Relaxed structures from a DFT study of the reaction C5HF6O2* + H* → Hhfac at a full inhibitor layer of hexafluoroacetylacetone (enol) (bound by Hhfac + NH2* → C5HO2F6* + NH3; 1.7 per nm²) on amorphous Si3N4 with 4.3 NH2 and 4.3 NH per nm²

They can include metastable forms and reference structures, such as a clean host or a free molecule. Learned potentials proposed many of the starting structures, and made any amorphous part.

A slab (C5F6H24N44O2Si31), relaxed in r2SCAN+rVV10 with the first 39 atoms held:
112
Lattice="10.7284 0 0 0.5929 10.8538 0 0 0 27.5" pbc="T T F"
H 2.188 4.547 6
H 5.754 2.33 6.18
H 10.494 4.261 6.169
H 3.997 7.335 6.398
H 6.981 8.052 6.417
H 3.483 2.948 6.589
H 6.258 10.457 6.727
H 5.228 4.859 6.786
Si 1.007 4.577 6.898
H 1.956 8.568 7.009
H 10.335 1.802 7.178
N 3.734 6.919 7.282
Si 5.192 1.868 7.478
N 3.711 2.662 7.536
N 8.811 6.255 7.483
H 2.967 10.382 7.474
N 5.474 0.144 7.553
H 8.732 0.884 7.605
H 11.187 8.916 7.608
N 0.959 6.191 7.706
Si 7.428 7.49 7.714
N 8.138 0.096 7.828
Si 4.791 5.75 7.882
Si 2.231 7.385 7.867
N 10.335 8.554 8.019
N 1.193 3.546 8.275
Si 10.277 6.88 8.401
N 3.258 10.443 8.433
Si 10.619 2.415 8.501
N 6.178 6.616 8.522
Si 6.697 0.455 8.707
N 6.376 2.136 8.839
Si 2.889 3.427 8.774
Si 9.291 9.658 8.783
Si 8.696 4.95 8.914
N 7.897 8.588 8.904
N 9.094 3.269 8.985
N 3.942 4.813 9.137
N 2.371 7.853 9.543
N 0.555 1.04 9.383
Si 2.274 0.809 9.596
Si 3.479 9.272 9.639
N 9.793 5.971 9.79
Si 7.516 3.033 9.886
N 7.27 4.744 9.895
N 3.041 2.288 10.036
N 4.979 8.669 10.044
Si 6.639 8.93 10.034
Si 6.41 6.204 10.216
N 9.627 10.464 10.285
N 7.099 10.543 10.352
Si 10.567 0.142 10.705
Si 3.905 5.131 10.824
N 3.401 10.582 10.823
Si 1.938 7.106 11.125
N 7.045 7.598 11.083
N 4.993 6.329 11.231
N 2.288 5.386 11.289
Si 10.011 5.747 11.446
N 7.845 2.501 11.547
N 0.953 9.6 11.529
Si 8.425 10.338 11.508
N 4.633 3.839 11.623
Si 4.665 7.983 11.649
Si 3.639 2.504 11.672
N 11.081 7.039 11.807
N 10.583 1.302 11.898
N 10.521 4.167 11.886
N 3.009 8.036 12.167
N 4.738 1.323 12.294
Si 9.67 2.669 12.319
Si 4.325 10.784 12.3
Si 10.617 8.576 12.443
N 8.931 8.863 12.389
H 5.086 4.09 12.496
Si 1.455 4.351 12.469
N 8.642 5.982 12.477
Si 7.93 7.502 12.495
Si 6.5 1.788 12.591
N 2.218 2.79 12.65
N 5.215 9.333 12.648
Si 2.098 9.445 12.82
N 7.4 0.374 12.897
Si 1.088 1.531 13.107
N 2.223 0.114 13.313
H 8.729 5.455 13.332
H 5.438 9.184 13.623
H 8.002 10.709 13.762
N 10.455 2.369 13.944
N 6.319 2.871 13.915
O 6.95 7.491 13.907
N 0.829 8.919 13.852
N 1.414 5.041 14.049
H 1.207 6.029 14.112
F 4.679 5.892 14.166
H 7.156 3.205 14.373
H 5.606 2.653 14.597
H 10.623 3.126 14.599
H 2.205 4.823 14.639
H 0.847 8.39 14.708
C 6.771 6.694 14.929
O 9.672 7.174 14.977
C 5.285 6.475 15.207
F 4.686 7.663 15.411
C 7.684 6.138 15.764
C 9.094 6.438 15.751
F 5.064 5.715 16.285
H 7.309 5.51 16.56
F 9.869 4.409 16.708
C 9.906 5.745 16.874
F 0.444 6.139 16.879
F 9.373 6.015 18.08

A molecule (C5F6H2O2), relaxed in r2SCAN+rVV10:
15
C5F6H2O2
H 0.033 1.268 -1.506
O -1.361 1.319 -0.792
C -1.186 0.469 0.09
C 0.021 -0.267 0.261
C 1.04 0.003 -0.608
O 0.97 0.876 -1.573
C 2.385 -0.699 -0.545
F 2.625 -1.347 -1.691
F 2.425 -1.586 0.454
F 3.365 0.191 -0.357
C -2.348 0.239 1.075
F -2.382 1.243 1.964
F -3.514 0.205 0.435
F -2.206 -0.909 1.756
H 0.133 -1.005 1.038
